Relaxed crystal structures

NaTaN2 (R-3m), no spin, relaxed in r2SCAN:
{"group": "R-3m", "cell": {"a": 3.122, "c": 16.903}, "sites": [["Na", "3a", 0, 0, 0], ["Ta", "3b", 0, 0, 0.5], ["N", "6c", 0, 0, 0.231]]}

NaReN2 (R-3m), relaxed in r2SCAN:
{"group": "R-3m", "cell": {"a": 2.951, "c": 17.128}, "sites": [["Na", "3a", 0, 0, 0], ["Re", "3b", 0, 0, 0.5], ["N", "6c", 0, 0, 0.2349]]}

NaMoN2 (P63/mmc), relaxed in r2SCAN:
{"group": "P6_3/mmc", "cell": {"a": 2.937, "c": 11.702}, "sites": [["Na", "2a", 0, 0, 0], ["Mo", "2d", "1/3", "2/3", 0.75], ["N", "4f", "1/3", "2/3", 0.147]]}

NaNbN2 (I41/amd), relaxed in r2SCAN:
{"group": "I4_1/amd", "origin": 1, "cell": {"a": 4.362, "c": 9.316}, "sites": [["Nb", "4a", 0, 0, 0], ["Na", "4b", 0, 0, 0.5], ["N", "8e", 0, 0, 0.2224]]}

NaPN2 (R-3m), relaxed in r2SCAN:
{"group": "R-3m", "cell": {"a": 2.73, "c": 16.595}, "sites": [["Na", "3a", 0, 0, 0], ["P", "3b", 0, 0, 0.5], ["N", "6c", 0, 0, 0.224]]}

NaWN2 (I-42d), no spin, relaxed in r2SCAN:
{"group": "I-42d", "cell": {"a": 5.092, "c": 9.443}, "sites": [["Na", "4b", 0, 0, 0.5], ["W", "4a", 0, 0, 0], ["N", "8d", 0.1487, 0.25, 0.125]]}

NaCrN2 (R-3m), relaxed in r2SCAN:
{"group": "R-3m", "cell": {"a": 2.864, "c": 16.737}, "sites": [["Na", "3a", 0, 0, 0], ["Cr", "3b", 0, 0, 0.5], ["N", "6c", 0, 0, 0.2303]]}
